Relaxed structures from a DFT study of gaseous Ru(PhEt)(dmbd); name: (2,3-dimethylbutadiene)(ethylbenzene)ruthenium

They can include metastable forms and fragments. An ion may have rearranged or come apart. Learned potentials proposed many of the starting structures.

The neutral form of Ru(PhEt)(dmbd) (14 C, 20 H and 1 Ru atoms, singlet), relaxed in ωB97X-D3(BJ):
35
pbc="F F F"
Ru -0.84 -0.62 0.323
C 2.281 0.412 -2.988
C 1.625 0.605 -1.618
C 0.489 -0.363 -1.388
C -0.837 -0.044 -1.812
C -1.904 -0.945 -1.57
C -1.674 -2.209 -0.958
C -0.34 -2.549 -0.596
C 0.734 -1.657 -0.834
H 3.106 1.126 -3.139
H 2.688 -0.607 -3.091
H 1.55 0.56 -3.799
H 2.372 0.472 -0.819
H 1.241 1.633 -1.523
H -1.046 0.941 -2.238
H -2.925 -0.64 -1.804
H -2.5 -2.89 -0.753
H -0.148 -3.489 -0.073
H 1.742 -1.92 -0.503
C -2.258 0.616 1.317
C -0.923 1.119 1.529
C -0.509 2.5 1.086
C -0.008 0.172 2.102
C 1.456 0.467 2.317
C -0.574 -1.127 2.372
H -2.916 1.254 0.713
H -2.785 0.094 2.122
H -1.165 2.849 0.274
H 0.53 2.539 0.729
H -0.604 3.216 1.92
H 1.615 0.922 3.309
H 1.866 1.154 1.564
H 2.038 -0.467 2.284
H -1.522 -1.213 2.913
H 0.145 -1.914 2.631

The cation of Ru(PhEt)(dmbd) (14 C, 20 H and 1 Ru atoms, charge +1, doublet), relaxed in ωB97X-D3(BJ):
35
pbc="F F F"
Ru 1.013 0.348 0.19
C -1.343 -3.176 -1.913
C -1.066 -2.23 -0.738
C -0.023 -1.202 -1.098
C 1.369 -1.513 -0.986
C 2.359 -0.588 -1.393
C 1.979 0.712 -1.797
C 0.596 1.043 -1.896
C -0.389 0.076 -1.593
H -2.104 -3.919 -1.635
H -1.712 -2.623 -2.791
H -0.432 -3.718 -2.212
H -1.992 -1.716 -0.439
H -0.717 -2.802 0.136
H 1.665 -2.489 -0.596
H 3.416 -0.842 -1.295
H 2.738 1.46 -2.033
H 0.299 2.049 -2.201
H -1.447 0.339 -1.664
C 0.693 -0.374 2.177
C -0.297 0.605 1.901
C -1.761 0.25 1.953
C 0.139 1.9 1.422
C -0.857 2.927 0.948
C 1.532 2.12 1.268
H 0.354 -1.393 2.383
H 1.645 -0.112 2.652
H -1.894 -0.837 2.035
H -2.323 0.612 1.082
H -2.208 0.708 2.85
H -1.296 3.434 1.823
H -1.683 2.491 0.37
H -0.362 3.693 0.336
H 2.258 1.73 1.991
H 1.849 3.036 0.763

The anion of Ru(PhEt)(dmbd) (14 C, 20 H and 1 Ru atoms, charge -1, doublet), relaxed in ωB97X-D3(BJ):
35
pbc="F F F"
Ru -0.777 -0.624 0.362
C 2.163 0.559 -2.991
C 1.474 0.701 -1.628
C 0.41 -0.348 -1.407
C -0.945 -0.123 -1.791
C -1.905 -1.221 -1.93
C -1.632 -2.285 -0.971
C -0.3 -2.558 -0.573
C 0.753 -1.627 -0.841
H 2.933 1.335 -3.144
H 2.646 -0.428 -3.083
H 1.426 0.64 -3.807
H 2.224 0.636 -0.821
H 1.011 1.698 -1.548
H -1.201 0.869 -2.183
H -2.951 -0.956 -2.113
H -2.413 -3.002 -0.701
H -0.083 -3.441 0.036
H 1.778 -1.834 -0.518
C -2.192 0.715 1.258
C -0.819 1.125 1.505
C -0.309 2.478 1.068
C 0.011 0.136 2.144
C 1.48 0.35 2.426
C -0.65 -1.117 2.45
H -2.778 1.389 0.617
H -2.786 0.276 2.07
H -0.857 2.809 0.171
H 0.764 2.473 0.822
H -0.47 3.24 1.855
H 1.636 0.826 3.413
H 1.97 0.979 1.668
H 1.999 -0.622 2.441
H -1.62 -1.118 2.965
H 0.01 -1.933 2.78
